Relaxed structures from a DFT study of a Si dangling bond (backed by three C) near the interface of SiO2 on the polar faces of 4H-SiC

They can include metastable forms and reference structures, such as a clean host or a free molecule. Learned potentials proposed many of the starting structures, and made any amorphous part.

A reaction's end (C91H10NO63Si120, net moment 1 μB), relaxed in r2SCAN:
285
Lattice="11.0972 0 0 -0.4268 11.089 0 -0.8096 0.6209 25.9901" pbc="T T T"
C 4.072 4.631 0.505
C 4.939 1.631 0.649
C 3.179 7.626 0.621
C 7.969 1.041 0.729
C 0.981 5.301 0.719
C 6.164 6.862 0.694
C 8.283 9.027 0.693
C 10.859 0.112 0.753
C 1.895 2.382 0.755
C 10.022 3.051 0.775
C 7.042 3.889 0.772
C 9.192 6.067 0.808
C 0.191 8.289 0.796
C 5.312 9.816 0.778
C 2.325 10.561 0.753
Si 3.634 2.896 1.233
Si 2.763 5.853 1.163
Si 6.605 2.174 1.343
Si 5.748 5.129 1.291
Si 7.861 7.321 1.345
Si 4.885 8.085 1.327
Si 1.903 8.819 1.336
Si 7.042 10.32 1.263
Si 1.466 0.661 1.373
Si 0.614 3.579 1.375
Si 8.747 4.317 1.383
Si -0.216 6.585 1.428
Si 9.991 9.5 1.368
Si 4.041 11.04 1.359
Si 9.642 1.365 1.486
C 2.76 5.844 3.119
C 6.604 2.151 3.231
C 3.629 2.898 3.16
C 5.739 5.112 3.191
C 7.885 7.319 3.228
C 4.888 8.072 3.212
C 1.914 8.806 3.226
C 7.044 10.312 3.185
C 4.044 11.035 3.238
C 1.477 0.669 3.254
C 9.611 1.388 3.322
C 0.628 3.61 3.255
C 8.746 4.357 3.256
C -0.211 6.572 3.282
C 10.009 9.522 3.251
Si 5.32 3.387 3.838
Si 2.35 4.126 3.815
Si 7.449 5.595 3.849
Si 4.458 6.341 3.818
Si 1.507 7.073 3.845
Si 6.602 8.571 3.831
Si 6.181 0.429 3.856
Si 3.194 1.178 3.852
Si 0.22 1.896 3.914
Si 8.309 2.633 3.884
Si 10.455 4.845 3.886
Si 9.592 7.805 3.882
Si 3.616 9.306 3.861
Si 0.628 10.027 3.874
Si 8.736 10.752 3.892
C 6.181 0.419 5.75
C 5.324 3.382 5.739
C 2.353 4.127 5.729
C 7.454 5.598 5.742
C 4.465 6.344 5.724
C 1.504 7.075 5.743
C 6.601 8.567 5.733
C 3.194 1.174 5.755
C 0.211 1.899 5.79
C 8.309 2.634 5.766
C 10.454 4.852 5.766
C 9.596 7.809 5.766
C 3.618 9.305 5.756
C 0.632 10.031 5.77
C 8.736 10.757 5.774
Si 1.492 0.67 6.399
Si 9.59 1.397 6.384
Si 6.597 2.14 6.375
Si 3.623 2.895 6.381
Si 0.65 3.631 6.378
Si 8.739 4.364 6.371
Si 5.741 5.113 6.358
Si 2.773 5.846 6.379
Si -0.205 6.581 6.37
Si 7.877 7.329 6.362
Si 4.896 8.068 6.368
Si 1.918 8.8 6.387
Si 10.022 9.533 6.397
Si 7.027 10.28 6.393
Si 4.048 11.028 6.386
C 8.744 4.363 8.25
C 5.74 5.116 8.242
C -0.2 6.587 8.248
C 7.876 7.336 8.24
C 1.49 0.674 8.29
C 9.589 1.396 8.257
C 6.594 2.132 8.258
C 3.625 2.89 8.281
C 0.656 3.633 8.258
C 2.771 5.846 8.279
C 4.899 8.068 8.265
C 1.918 8.801 8.279
C 10.023 9.539 8.283
C 7.027 10.284 8.285
C 4.046 11.025 8.284
Si 7.006 3.864 8.84
Si 9.176 6.12 8.834
Si 7.886 0.923 8.916
Si 4.895 1.657 8.936
Si 1.922 2.406 8.923
Si 10.05 3.111 8.852
Si 4.047 4.613 8.915
Si 1.065 5.352 8.913
Si 6.177 6.836 8.891
Si 3.2 7.571 8.917
Si 0.21 8.305 8.907
Si 8.309 9.051 8.907
Si 5.321 9.789 8.92
Si 2.343 10.527 8.915
Si -0.653 11.27 8.91
C 10.062 3.101 10.714
C 7 3.856 10.693
C 9.179 6.126 10.686
C 7.889 0.929 10.829
C 1.92 2.415 10.829
C 4.054 4.614 10.82
C 1.065 5.35 10.826
C 6.18 6.836 10.79
C 3.205 7.574 10.824
C 0.205 8.301 10.802
C 8.308 9.051 10.804
C 5.322 9.791 10.825
C 2.338 10.53 10.803
C -0.657 11.279 10.803
C 4.893 1.658 10.864
Si 8.746 4.361 11.114
Si 1.484 0.68 11.411
Si 5.785 5.098 11.395
Si -0.237 6.569 11.42
Si 7.897 7.305 11.4
Si 1.908 8.803 11.428
Si 10.025 9.548 11.409
Si 7.032 10.286 11.446
Si 9.597 1.431 11.457
Si 6.617 2.172 11.456
Si 3.614 2.907 11.497
Si 0.615 3.627 11.457
Si 2.78 5.849 11.456
Si 4.914 8.068 11.465
Si 4.034 11.006 11.475
C 8.754 4.347 12.84
C 1.486 0.683 13.268
C 5.831 5.087 13.278
C -0.265 6.54 13.343
C 7.916 7.278 13.3
C 1.894 8.809 13.308
C 10.028 9.564 13.282
C 7.031 10.288 13.336
C 9.593 1.457 13.437
C 6.628 2.188 13.395
C 0.576 3.631 13.406
C 2.812 5.853 13.358
C 4.93 8.066 13.406
C 4.031 10.994 13.392
C 3.595 2.925 13.458
Si 7.65 5.444 13.813
Si 8.366 2.884 13.894
Si 10.209 4.794 13.871
Si 4.574 6.31 13.926
Si 1.462 7.072 13.911
Si 9.61 7.824 13.876
Si 0.628 10.055 13.899
Si 8.738 10.783 13.945
Si 6.177 0.437 13.966
Si 3.173 1.155 13.96
Si 0.235 1.882 13.991
Si 5.353 3.424 13.976
Si 2.26 4.193 14.034
Si 6.671 8.535 13.971
Si 3.574 9.239 14.029
C 8.73 4.405 15.166
O 9.542 7.959 15.509
O 0.677 10.232 15.546
O 6.045 0.441 15.58
O 2.965 1.045 15.591
O 5.486 3.648 15.613
O 4.819 6.2 15.557
O 6.985 8.571 15.606
O 8.734 10.526 15.579
O 0.434 1.681 15.652
O 1.993 4.461 15.651
O 3.349 9.011 15.652
Si 1.538 0.572 16.224
Si 8.478 9.017 16.152
H 8.707 4.442 16.253
Si 5.181 4.95 16.534
O 2.342 6.799 16.949
Si 6.178 0.738 17.147
H 10.366 1.787 17.065
Si 2.368 5.174 17.063
Si 3.03 8.282 17.076
O 7.406 1.767 17.336
O 3.856 4.664 17.417
O 4.838 1.451 17.733
O 6.26 5.286 17.684
O 8.722 8.956 17.721
O 1.652 0.462 17.823
O 4.464 8.14 17.8
O 9.989 1.558 17.925
O 6.004 10.383 17.852
O 2.055 9.156 18.034
O 1.488 4.616 18.304
H 0.233 7.24 18.263
Si 8.574 2.138 18.392
O 8.66 3.761 18.561
Si 5.511 9.046 18.631
O 8.838 6.473 18.731
Si 1.426 10.362 18.938
Si 8.334 8.003 18.965
O 6.717 8.057 19.035
Si 4.505 2.206 19.132
O 2.945 2.607 19.25
Si 5.828 5.034 19.27
N 0.332 7.317 19.267
O 5.431 3.478 19.401
Si 8.619 5.067 19.518
H 1.324 7.3 19.46
Si 1.849 3.721 19.627
O -0.011 10.176 19.636
H 4.777 5.932 19.736
H -0.039 6.468 19.665
O 8.16 1.397 19.771
O 4.791 9.537 19.977
O 0.478 3.038 20.157
O 7.154 5.202 20.189
O 2.458 10.657 20.178
O 4.916 1.155 20.28
O 8.939 8.659 20.296
O 9.755 4.892 20.656
Si 4.013 10.756 20.671
Si 10.069 9.701 20.799
O 2.41 4.644 20.871
Si 8.657 1.149 21.285
Si -0.552 3.612 21.283
O 9.25 10.987 21.376
O 9.484 2.487 21.709
O 1.083 6.679 21.806
O -0.216 9.011 22.025
O 7.324 0.934 22.203
Si 1.649 5.214 22.196
O 4.499 10.661 22.215
O 0.388 4.201 22.488
Si 0.201 7.647 22.754
Si 5.609 11.507 23.06
O 9.97 6.806 23.199
O 2.529 5.454 23.53
O 5.21 1.542 23.842
O 1.14 7.945 24.048
O 8.842 4.465 24.094
O 4.163 3.696 24.239
O 9.772 2.033 24.306
O 5.083 5.994 24.305
O 3.941 8.185 24.262
O 6.688 8.237 24.276
O 2.406 10.131 24.334
O 8.715 10.375 24.33
O 6.162 10.635 24.291
O 0.008 11.236 24.327
O 2.617 1.602 24.371
Si 9.598 5.883 24.466
Si 3.697 5.163 24.617
Si 4.082 2.2 24.759
Si 5.325 7.515 24.816
Si 2.449 8.573 24.762
Si 7.323 9.665 24.828
Si 1.506 11.328 24.901
Si 9.64 11.626 24.878
Si 8.806 3.123 25.037
O 7.453 2.142 25.319
O -0.083 5.669 25.277
O 8.559 6.768 25.35
H 1.005 3.015 25.649
H 6.263 4.497 25.668
H -0.636 8.863 25.69
H 4.469 10.449 25.675

A reaction's end (C91H10NO63Si120, net moment 1 μB), relaxed in r2SCAN:
285
Lattice="11.0972 0 0 -0.4268 11.089 0 -0.8096 0.6209 25.9901" pbc="T T T"
C 4.082 4.651 0.529
C 3.188 7.642 0.634
C 7.978 1.059 0.742
C 4.949 1.652 0.655
C 0.989 5.32 0.735
C 6.175 6.881 0.71
C 8.293 9.045 0.709
C 10.868 0.129 0.771
C 1.904 2.4 0.767
C 10.03 3.07 0.793
C 7.051 3.908 0.786
C 9.201 6.085 0.821
C 0.2 8.307 0.809
C 5.32 9.833 0.791
C 2.334 10.578 0.764
Si 3.644 2.914 1.247
Si 2.771 5.871 1.18
Si 5.758 5.148 1.308
Si 4.894 8.103 1.341
Si 1.913 8.836 1.349
Si 7.05 10.339 1.277
Si 1.476 0.679 1.386
Si 6.613 2.192 1.355
Si 0.623 3.597 1.39
Si 8.755 4.336 1.397
Si -0.208 6.603 1.442
Si 7.871 7.339 1.36
Si 10 9.517 1.384
Si 4.05 11.06 1.368
Si 9.65 1.382 1.501
C 2.767 5.861 3.135
C 6.611 2.168 3.242
C 3.637 2.915 3.173
C 5.747 5.13 3.207
C 7.893 7.337 3.242
C 4.895 8.089 3.225
C 1.922 8.823 3.238
C 7.051 10.329 3.198
C 4.051 11.053 3.248
C 1.485 0.686 3.267
C 9.618 1.405 3.337
C 0.635 3.627 3.269
C 8.753 4.374 3.27
C -0.205 6.59 3.296
C 10.017 9.538 3.266
Si 2.357 4.143 3.829
Si 4.465 6.359 3.832
Si 6.608 8.589 3.845
Si 6.188 0.446 3.868
Si 3.201 1.195 3.865
Si 0.227 1.913 3.927
Si 8.315 2.65 3.897
Si 5.327 3.404 3.851
Si 10.462 4.862 3.899
Si 7.456 5.612 3.864
Si 1.513 7.09 3.859
Si 9.598 7.822 3.897
Si 3.623 9.324 3.872
Si 0.635 10.043 3.887
Si 8.743 10.768 3.905
C 2.359 4.143 5.742
C 4.47 6.361 5.737
C 6.607 8.583 5.746
C 6.186 0.435 5.762
C 3.2 1.19 5.767
C 0.217 1.915 5.803
C 8.314 2.65 5.779
C 5.33 3.398 5.752
C 10.459 4.868 5.779
C 7.459 5.614 5.756
C 1.509 7.091 5.756
C 9.601 7.825 5.78
C 3.623 9.321 5.768
C 0.637 10.047 5.782
C 8.741 10.772 5.787
Si 1.497 0.686 6.412
Si 9.595 1.413 6.396
Si 6.603 2.156 6.387
Si 3.629 2.91 6.394
Si 0.656 3.647 6.39
Si 8.744 4.38 6.384
Si 5.747 5.129 6.37
Si 2.778 5.862 6.391
Si -0.2 6.597 6.383
Si 7.881 7.346 6.375
Si 4.901 8.085 6.381
Si 1.923 8.816 6.399
Si 10.027 9.549 6.41
Si 7.032 10.296 6.406
Si 4.053 11.044 6.399
C 1.494 0.689 8.302
C 9.592 1.41 8.27
C 6.598 2.147 8.27
C 3.629 2.905 8.292
C 0.659 3.648 8.269
C 8.746 4.378 8.262
C 5.743 5.132 8.254
C 2.775 5.862 8.29
C -0.197 6.602 8.26
C 7.879 7.352 8.253
C 4.903 8.084 8.277
C 1.922 8.816 8.291
C 10.027 9.554 8.296
C 7.031 10.3 8.299
C 4.051 11.04 8.296
Si 9.179 6.135 8.845
Si 7.888 0.939 8.931
Si 4.899 1.672 8.948
Si 1.925 2.42 8.933
Si 10.053 3.126 8.863
Si 7.007 3.878 8.852
Si 4.051 4.627 8.926
Si 1.068 5.366 8.923
Si 6.18 6.851 8.903
Si 3.204 7.586 8.929
Si 0.214 8.32 8.918
Si 8.312 9.066 8.92
Si 5.325 9.805 8.933
Si 2.347 10.543 8.928
Si -0.649 11.286 8.922
C 10.062 3.115 10.724
C 6.998 3.87 10.704
C 9.18 6.141 10.697
C 7.889 0.946 10.845
C 1.921 2.427 10.837
C 4.055 4.627 10.829
C 1.067 5.362 10.834
C 6.181 6.85 10.802
C 3.208 7.588 10.836
C 0.21 8.316 10.814
C 8.311 9.066 10.817
C 5.325 9.806 10.837
C 2.342 10.544 10.817
C -0.655 11.294 10.815
C 4.896 1.672 10.873
Si 8.745 4.375 11.119
Si 1.486 0.694 11.425
Si 5.783 5.112 11.41
Si -0.234 6.581 11.424
Si 7.896 7.319 11.409
Si 1.914 8.818 11.442
Si 10.028 9.564 11.419
Si 9.599 1.446 11.469
Si 6.614 2.189 11.474
Si 3.615 2.919 11.507
Si 0.617 3.638 11.464
Si 2.782 5.861 11.464
Si 4.917 8.084 11.478
Si 7.034 10.301 11.46
Si 4.039 11.024 11.489
C 8.744 4.357 12.845
C 1.488 0.694 13.282
C 5.825 5.101 13.292
C -0.264 6.55 13.348
C 7.916 7.29 13.31
C 1.902 8.824 13.325
C 10.032 9.578 13.292
C 6.62 2.207 13.42
C 0.575 3.639 13.409
C 2.812 5.862 13.361
C 4.933 8.085 13.416
C 7.034 10.302 13.352
C 4.037 11.014 13.406
C 9.592 1.471 13.45
C 3.591 2.935 13.452
Si 7.639 5.455 13.822
Si 8.357 2.894 13.901
Si 10.206 4.797 13.855
Si 4.568 6.329 13.939
Si 1.474 7.082 13.906
Si 9.609 7.838 13.869
Si 0.634 10.068 13.916
Si 6.18 0.454 13.989
Si 3.176 1.173 13.972
Si 0.236 1.893 14.005
Si 5.332 3.445 14.005
Si 6.673 8.548 13.985
Si 3.586 9.263 14.046
Si 8.741 10.798 13.954
Si 2.264 4.198 14.053
C 8.715 4.412 15.166
O 9.559 7.965 15.51
O 6.069 0.445 15.607
O 2.969 1.062 15.604
O 5.389 3.682 15.638
O 4.799 6.243 15.559
O 7.006 8.585 15.62
O 0.684 10.242 15.564
O 8.752 10.54 15.591
O 0.432 1.684 15.67
O 2.026 4.421 15.652
O 3.386 9.08 15.67
H 0.03 6.438 16.143
Si 1.548 0.583 16.242
Si 8.497 9.031 16.158
H 8.656 4.441 16.253
Si 5.029 4.982 16.566
H -0.403 4.978 16.78
N 0.218 5.775 16.893
O 2.429 6.881 16.96
H 10.378 1.723 17.078
Si 2.12 5.256 17.098
Si 3.112 8.324 17.096
Si 6.221 0.763 17.169
O 7.442 1.811 17.335
O 3.703 4.75 17.429
O 6.176 5.307 17.671
H -0.088 6.239 17.745
O 8.776 8.961 17.725
O 1.66 0.467 17.845
O 4.878 1.456 17.769
O 4.566 8.21 17.787
O 6.103 10.43 17.902
O 10.015 1.563 17.962
O 2.14 9.175 18.085
Si 8.604 2.18 18.396
O 8.729 3.809 18.512
O 1.545 4.614 18.516
O 8.964 6.497 18.742
Si 5.586 9.086 18.659
Si 8.395 8.01 18.972
Si 1.506 10.38 18.959
O 6.789 8.086 19.077
Si 4.568 2.21 19.177
Si 5.834 5.065 19.266
O 3.007 2.56 19.365
O 5.469 3.502 19.421
Si 8.68 5.082 19.519
O 0.087 10.045 19.653
O 8.173 1.496 19.797
Si 1.935 3.688 19.768
H 4.803 5.951 19.796
O 4.849 9.553 20.005
O 7.2 5.248 20.134
O 2.521 10.719 20.198
O 5.035 1.159 20.307
O 0.561 2.986 20.299
O 9.071 8.614 20.293
O 9.79 4.862 20.665
Si 4.078 10.779 20.696
Si -0.979 9.724 20.825
O 2.491 4.597 21.024
Si 8.678 1.188 21.297
Si -0.512 3.615 21.347
O 9.273 11.014 21.314
O 9.514 2.495 21.773
O 1.078 6.702 21.779
O -0.198 9.047 22.074
O 7.361 0.934 22.224
O 4.53 10.677 22.249
Si 1.658 5.254 22.25
O 0.382 4.261 22.559
Si 0.216 7.659 22.766
Si 5.633 11.538 23.086
O 9.98 6.828 23.212
O 2.511 5.545 23.595
O 5.234 1.593 23.841
O 8.846 4.485 24.111
O 1.155 7.95 24.059
O 4.118 3.724 24.235
O 9.79 2.057 24.335
O 5.092 6.009 24.328
O 3.954 8.204 24.278
O 6.693 8.267 24.287
O 2.409 10.139 24.346
O 8.723 10.4 24.34
O 6.174 10.674 24.328
O 0.016 11.254 24.341
O 2.635 1.606 24.375
Si 9.607 5.902 24.479
Si 3.694 5.196 24.644
Si 4.088 2.227 24.76
Si 5.337 7.533 24.831
Si 2.46 8.582 24.776
Si 7.333 9.69 24.847
Si 1.516 11.339 24.912
Si 9.65 11.647 24.898
Si 8.816 3.146 25.056
O 7.463 2.162 25.333
O -0.078 5.688 25.294
O 8.565 6.789 25.362
H 1.014 3.033 25.662
H 6.271 4.519 25.682
H -0.629 8.88 25.704
H 4.477 10.464 25.688

A reaction's end (C91H10NO63Si120, net moment 1 μB), relaxed in r2SCAN:
285
Lattice="11.0972 0 0 -0.4268 11.089 0 -0.8096 0.6209 25.9901" pbc="T T T"
C 4.058 4.632 0.502
C 4.928 1.631 0.64
C 3.167 7.621 0.624
C 7.957 1.037 0.728
C 0.968 5.297 0.72
C 6.155 6.859 0.695
C 8.273 9.023 0.696
C 2.314 10.556 0.749
C 10.847 0.107 0.755
C 1.882 2.378 0.75
C 10.01 3.047 0.777
C 7.028 3.885 0.77
C 9.179 6.062 0.806
C 0.179 8.284 0.795
C 5.299 9.811 0.775
Si 3.621 2.894 1.227
Si 2.749 5.849 1.165
Si 6.591 2.171 1.341
Si 5.734 5.126 1.289
Si 7.85 7.317 1.346
Si 4.873 8.081 1.327
Si 1.891 8.814 1.335
Si 7.029 10.317 1.262
Si 1.455 0.656 1.37
Si 0.601 3.574 1.375
Si 8.733 4.313 1.382
Si -0.23 6.581 1.427
Si 9.979 9.495 1.37
Si 4.029 11.039 1.354
Si 9.629 1.36 1.486
C 2.744 5.838 3.119
C 6.588 2.145 3.228
C 3.613 2.893 3.156
C 5.722 5.106 3.189
C 7.869 7.314 3.228
C 4.872 8.067 3.21
C 1.898 8.8 3.224
C 7.027 10.306 3.183
C 4.028 11.031 3.233
C 1.462 0.663 3.252
C 9.596 1.382 3.322
C 0.612 3.603 3.254
C 8.729 4.35 3.255
C -0.228 6.566 3.281
C 9.994 9.516 3.252
Si 3.178 1.173 3.85
Si 5.303 3.381 3.835
Si 2.334 4.12 3.815
Si 7.432 5.588 3.848
Si 4.441 6.336 3.817
Si 1.49 7.067 3.845
Si 6.585 8.566 3.83
Si 6.164 0.423 3.854
Si 0.204 1.889 3.913
Si 8.292 2.626 3.883
Si 10.438 4.838 3.884
Si 9.575 7.799 3.882
Si 3.599 9.301 3.858
Si 0.612 10.021 3.874
Si 8.719 10.745 3.891
C 6.161 0.41 5.747
C 5.304 3.374 5.737
C 2.334 4.119 5.728
C 7.433 5.589 5.74
C 4.444 6.337 5.722
C 1.484 7.068 5.741
C 6.58 8.559 5.73
C 3.175 1.166 5.754
C 0.192 1.89 5.788
C 8.288 2.625 5.764
C 10.434 4.843 5.763
C 9.575 7.802 5.764
C 3.598 9.298 5.754
C 0.612 10.024 5.769
C 8.715 10.748 5.773
Si 1.473 0.662 6.4
Si 9.57 1.389 6.382
Si 6.576 2.131 6.372
Si 3.603 2.887 6.381
Si 0.631 3.622 6.376
Si 8.719 4.354 6.368
Si 5.72 5.105 6.355
Si 2.753 5.838 6.377
Si -0.226 6.573 6.367
Si 7.855 7.322 6.358
Si 4.875 8.061 6.366
Si 1.898 8.792 6.386
Si 10.001 9.526 6.396
Si 7.005 10.271 6.391
Si 4.027 11.02 6.386
C 8.72 4.351 8.245
C 5.715 5.106 8.238
C -0.225 6.578 8.244
C 7.849 7.328 8.234
C 1.469 0.664 8.292
C 9.567 1.386 8.255
C 6.57 2.121 8.256
C 3.602 2.88 8.281
C 0.633 3.622 8.254
C 2.747 5.837 8.275
C 4.874 8.059 8.262
C 1.895 8.793 8.278
C 10.001 9.53 8.281
C 7.003 10.274 8.284
C 4.023 11.015 8.285
Si 6.98 3.853 8.834
Si 9.148 6.109 8.824
Si 7.864 0.911 8.913
Si 4.871 1.646 8.938
Si 1.899 2.396 8.924
Si 10.028 3.101 8.851
Si 4.021 4.604 8.914
Si 1.039 5.34 8.905
Si 6.15 6.826 8.887
Si 3.176 7.562 8.916
Si 0.187 8.296 8.904
Si 8.285 9.04 8.904
Si 5.296 9.778 8.922
Si 2.321 10.517 8.919
Si -0.675 11.26 8.91
C 10.039 3.089 10.714
C 6.968 3.842 10.684
C 9.141 6.114 10.672
C 7.867 0.915 10.822
C 1.895 2.404 10.833
C 4.022 4.605 10.821
C 1.032 5.335 10.812
C 6.147 6.824 10.783
C 3.176 7.562 10.824
C 0.181 8.289 10.798
C 8.282 9.039 10.8
C 5.295 9.776 10.829
C 2.315 10.518 10.811
C -0.68 11.267 10.805
C 4.866 1.645 10.868
Si 8.715 4.348 11.102
Si 1.46 0.671 11.416
Si 6.595 2.155 11.446
Si 5.754 5.087 11.391
Si 2.74 5.837 11.445
Si -0.278 6.55 11.395
Si 7.86 7.293 11.391
Si 1.885 8.792 11.434
Si 10 9.535 11.406
Si 7.006 10.273 11.444
Si 9.575 1.419 11.456
Si 3.588 2.898 11.504
Si 0.592 3.617 11.462
Si 4.883 8.052 11.472
Si 4.011 10.992 11.489
C 8.716 4.329 12.826
C 1.465 0.678 13.276
C 5.793 5.073 13.268
C 2.738 5.831 13.347
C -0.312 6.518 13.284
C 7.871 7.267 13.285
C 1.869 8.799 13.316
C 10.001 9.55 13.282
C 7.004 10.273 13.332
C 9.572 1.446 13.439
C 6.612 2.163 13.372
C 0.549 3.619 13.425
C 4.897 8.046 13.417
C 4.011 10.977 13.414
C 3.573 2.917 13.471
Si 10.174 4.785 13.845
Si 7.612 5.432 13.8
Si 8.339 2.872 13.886
Si 1.37 7.097 13.941
Si 9.566 7.803 13.855
Si 0.602 10.05 13.889
Si 8.71 10.772 13.937
Si 6.16 0.425 13.977
Si 3.158 1.146 13.969
Si 0.211 1.87 14.005
Si 5.347 3.398 13.953
Si 4.526 6.29 13.953
Si 6.632 8.523 13.97
Si 2.232 4.189 14.059
Si 3.55 9.215 14.068
H 2.968 7.092 14.914
C 8.701 4.404 15.151
O 9.406 7.925 15.481
O 0.659 10.234 15.545
O 6.071 0.448 15.599
O 2.959 1.044 15.604
O 5.576 3.562 15.581
O 4.869 6.097 15.569
N 0.903 7.375 15.562
O 6.911 8.598 15.614
O 8.703 10.526 15.573
O 0.428 1.669 15.671
O 2.013 4.535 15.678
O 3.365 9.046 15.72
H 0.249 6.782 16.048
H 0.879 8.306 15.953
Si 8.413 9.025 16.143
Si 1.539 0.563 16.238
H 8.679 4.443 16.237
Si 5.244 4.834 16.523
H 10.403 1.738 17.098
Si 2.495 5.103 17.134
Si 6.258 0.779 17.156
Si 3.158 8.254 17.157
O 7.468 1.838 17.309
O 2.709 6.694 17.274
O 3.937 4.416 17.381
O 6.314 5.235 17.661
O 8.761 8.972 17.699
O 4.917 1.457 17.784
O 4.622 8.283 17.806
O 1.256 11.494 17.834
O 6.182 10.46 17.9
O 10.026 1.523 17.964
O 2.089 9.069 18.077
O 1.555 4.568 18.34
Si 8.625 2.17 18.39
O 8.768 3.789 18.527
O 8.992 6.492 18.693
Si 5.662 9.129 18.672
Si 8.432 7.998 18.944
Si 1.514 10.315 18.947
O 6.826 8.083 19.078
Si 4.581 2.224 19.18
O 3.013 2.589 19.323
Si 5.912 5.04 19.259
O 5.51 3.493 19.464
Si 8.734 5.093 19.489
Si 1.906 3.699 19.678
H 4.856 5.95 19.693
O 0.101 10.036 19.668
O 8.162 1.471 19.778
O 4.946 9.6 20.024
O 7.258 5.255 20.135
O 0.539 3.006 20.206
O 2.557 10.649 20.16
O 4.991 1.183 20.338
O 9.102 8.591 20.273
O 9.824 4.888 20.656
Si 4.094 10.778 20.698
Si -0.977 9.711 20.827
O 2.448 4.658 20.898
Si 8.674 1.178 21.278
Si -0.505 3.612 21.304
O 9.263 10.999 21.303
O 9.527 2.488 21.728
O 1.051 6.709 21.755
O -0.215 9.046 22.093
O 7.36 0.934 22.216
Si 1.656 5.261 22.185
O 4.52 10.675 22.258
O 0.419 4.226 22.509
Si 0.194 7.645 22.762
Si 5.633 11.536 23.082
O 9.961 6.804 23.199
O 2.531 5.536 23.518
O 5.234 1.591 23.838
O 8.832 4.46 24.092
O 1.136 7.911 24.057
O 4.086 3.702 24.216
O 9.764 2.031 24.311
O 5.084 5.986 24.312
O 3.933 8.175 24.266
O 6.672 8.251 24.272
O 2.384 10.109 24.329
O 8.712 10.37 24.328
O 6.168 10.665 24.32
O -0.001 11.239 24.325
O 2.627 1.574 24.356
Si 9.586 5.88 24.465
Si 3.677 5.181 24.61
Si 4.072 2.207 24.747
Si 5.32 7.511 24.817
Si 2.439 8.555 24.766
Si 7.318 9.669 24.835
Si 1.499 11.314 24.897
Si 9.632 11.624 24.881
Si 8.797 3.122 25.039
O 7.445 2.14 25.32
O -0.098 5.663 25.28
O 8.542 6.763 25.347
H 0.991 3.01 25.645
H 6.25 4.494 25.666
H -0.651 8.859 25.69
H 4.455 10.442 25.672
